Relaxed surfaces of Fe3NiSi (P213)

Miller indices refer to the conventional cell with roughly a = 6.1 Å. A slab's termination, or an adsorbate's site, needn't be the most stable one. Unless it was free, the lattice is the bulk crystal's, which may come from another functional.

A (111) slab (36 Fe, 12 Ni and 12 Si atoms, net moment 105.1 μB), relaxed in r2SCAN with the first 30 atoms held:
60
Lattice="8.6802 0 0 4.3401 7.5173 0 0 0 24.2316" pbc="T T F"
Fe 1.485 0.167 5.941
Fe 7.793 1.203 5.941
Fe 3.742 6.148 5.941
Fe 5.405 1.534 6.549
Fe 2.966 2.069 6.549
Fe 4.649 3.914 6.549
Ni 7.068 3.38 6.922
Ni 10.899 4.431 6.922
Ni 8.074 7.224 6.922
Si 8.68 5.012 7.277
Fe 9.367 2.53 7.518
Fe 6.188 5.658 7.518
Fe 10.486 6.847 7.518
Ni 0 0 7.873
Si 2.161 0.595 8.336
Si 7.085 1.574 8.336
Si 3.775 5.348 8.336
Fe 4.702 1.061 8.822
Fe 2.908 2.914 8.822
Fe 5.41 3.542 8.822
Fe 7.938 3.739 9.364
Fe 10.154 5.005 9.364
Fe 7.949 6.291 9.364
Fe 9.011 1.458 9.962
Fe 5.438 6.502 9.962
Fe 11.592 7.074 9.962
Ni 2.741 0.923 10.479
Ni 6.51 1.913 10.479
Ni 3.769 4.682 10.479
Si 4.34 2.506 10.895
Fe 10.459 3.169 11.126
Fe 6.195 4.392 11.126
Fe 9.386 7.473 11.126
Ni 8.68 5.012 11.396
Si 8.092 2.816 11.859
Si 10.876 5.599 11.859
Si 7.073 6.619 11.859
Fe 7.191 0.398 12.364
Fe 1.089 1.09 12.364
Fe 4.74 6.029 12.364
Fe 3.689 1.2 12.94
Fe 5.797 2.595 12.94
Fe 3.535 3.723 12.94
Fe 9.778 3.978 13.46
Fe 7.236 4.577 13.46
Fe 9.026 6.479 13.46
Ni 8.108 2.151 14.075
Ni 11.443 5.946 14.075
Ni 6.489 6.937 14.075
Si 0 0 14.378
Fe 6.084 0.739 14.562
Fe 1.938 1.879 14.562
Fe 4.998 4.9 14.562
Ni 4.34 2.506 15.115
Si 3.822 0.303 15.382
Si 6.507 3.158 15.382
Si 2.692 4.056 15.382
Fe 8.957 3.631 15.736
Fe 7.346 5.462 15.736
Fe 9.737 5.942 15.736

A (111) slab with O added as an adsorbate (36 Fe, 12 Ni, 1 O and 12 Si atoms, net moment 104.9 μB), relaxed in r2SCAN with the first 31 atoms held:
61
Lattice="8.6802 0 0 4.3401 7.5173 0 0 0 24.2316" pbc="T T F"
Fe 8.956 3.632 5.994
Fe 7.347 5.463 5.994
Fe 9.737 5.94 5.994
Si 3.816 0.306 6.353
Si 6.507 3.152 6.353
Si 2.697 4.06 6.353
Ni 4.34 2.506 6.631
Fe 6.083 0.733 7.167
Fe 1.934 1.883 7.167
Fe 5.004 4.901 7.167
Si 0 0 7.33
Ni 8.115 2.156 7.666
Ni 11.436 5.95 7.666
Ni 6.49 6.929 7.666
Fe 9.786 3.981 8.266
Fe 7.235 4.57 8.266
Fe 9.02 6.484 8.266
Fe 3.652 1.212 8.799
Fe 5.805 2.557 8.799
Fe 3.564 3.749 8.799
Fe 7.242 0.408 9.364
Fe 1.072 1.042 9.364
Fe 4.706 6.068 9.364
Si 8.106 2.837 9.899
Si 10.85 5.601 9.899
Si 7.085 6.596 9.899
Ni 8.68 5.012 10.32
Fe 10.484 3.166 10.575
Fe 6.18 4.372 10.575
Fe 9.377 7.497 10.575
Si 4.34 2.506 10.837
Ni 2.748 0.922 11.244
Ni 6.508 1.918 11.244
Ni 3.765 4.677 11.244
Fe 9.02 1.476 11.774
Fe 5.448 6.486 11.774
Fe 11.573 7.074 11.774
Fe 7.951 3.754 12.402
Fe 10.134 5.009 12.402
Fe 7.956 6.272 12.402
Fe 4.709 1.055 12.896
Fe 2.899 2.912 12.895
Fe 5.413 3.55 12.895
Si 2.168 0.589 13.405
Si 7.086 1.583 13.405
Si 3.766 5.345 13.406
Ni 0 0 13.844
Fe 9.382 2.541 14.2
Fe 6.19 5.639 14.199
Fe 10.47 6.855 14.2
Si 8.681 5.011 14.503
Ni 7.068 3.377 14.816
Ni 10.902 4.432 14.816
Ni 8.071 7.225 14.816
Fe 5.379 1.533 15.175
Fe 2.979 2.093 15.175
Fe 4.663 3.891 15.174
Fe 1.534 0.181 15.786
Fe 7.757 1.236 15.786
Fe 3.732 6.098 15.786
O 4.341 7.516 16.886

A (111) slab (36 Fe, 12 Ni and 12 Si atoms, net moment 105 μB), relaxed in r2SCAN with the first 31 atoms held:
60
Lattice="8.6802 0 0 4.3401 7.5173 0 0 0 24.2316" pbc="T T F"
Fe 8.956 3.632 5.994
Fe 7.347 5.463 5.994
Fe 9.737 5.94 5.994
Si 3.816 0.306 6.353
Si 6.507 3.152 6.353
Si 2.697 4.06 6.353
Ni 4.34 2.506 6.631
Fe 6.083 0.733 7.167
Fe 1.934 1.883 7.167
Fe 5.004 4.901 7.167
Si 0 0 7.33
Ni 8.115 2.156 7.666
Ni 11.436 5.95 7.666
Ni 6.49 6.929 7.666
Fe 9.786 3.981 8.266
Fe 7.235 4.57 8.266
Fe 9.02 6.484 8.266
Fe 3.652 1.212 8.799
Fe 5.805 2.557 8.799
Fe 3.564 3.749 8.799
Fe 7.242 0.408 9.364
Fe 1.072 1.042 9.364
Fe 4.706 6.068 9.364
Si 8.106 2.837 9.899
Si 10.85 5.601 9.899
Si 7.085 6.596 9.899
Ni 8.68 5.012 10.32
Fe 10.484 3.166 10.575
Fe 6.18 4.372 10.575
Fe 9.377 7.497 10.575
Si 4.34 2.506 10.837
Ni 2.75 0.925 11.241
Ni 6.504 1.919 11.241
Ni 3.766 4.673 11.241
Fe 9.017 1.469 11.767
Fe 5.444 6.491 11.767
Fe 11.58 7.074 11.767
Fe 7.967 3.746 12.399
Fe 10.133 5.027 12.399
Fe 7.94 6.262 12.398
Fe 4.704 1.053 12.908
Fe 2.9 2.917 12.908
Fe 5.417 3.547 12.908
Si 2.167 0.593 13.388
Si 7.084 1.58 13.388
Si 3.771 5.344 13.388
Ni 0 0 13.853
Fe 9.374 2.524 14.223
Fe 6.18 5.654 14.222
Fe 10.488 6.855 14.223
Si 8.681 5.011 14.493
Ni 7.07 3.375 14.818
Ni 10.903 4.435 14.818
Ni 8.069 7.224 14.818
Fe 5.401 1.536 15.178
Fe 2.971 2.072 15.178
Fe 4.649 3.908 15.177
Fe 1.485 0.171 15.785
Fe 7.79 1.198 15.785
Fe 3.748 6.146 15.785
